Relaxed surfaces of InZr2B2 (P-6m2)

Miller indices refer to the conventional cell with roughly a = 3.2 Å, c = 8.4 Å. A slab's termination, or an adsorbate's site, needn't be the most stable one. Unless it was free, the lattice is the bulk crystal's, which may come from another functional.

A (0001) slab (4 B, 2 In and 4 Zr atoms), relaxed in r2SCAN with the first 4 atoms held:
10
Lattice="3.2336 0 0 -1.6168 2.8004 0 0 0 29.3824" pbc="T T F"
In 0 0 13.416
Zr 0 1.867 15.966
B 0 0 17.649
B 1.617 0.933 17.649
Zr 0 1.867 7.517
B 0 0 9.185
B 1.617 0.933 9.195
Zr 0 1.867 10.868
Zr 0 1.867 19.332
In 0 0 21.879
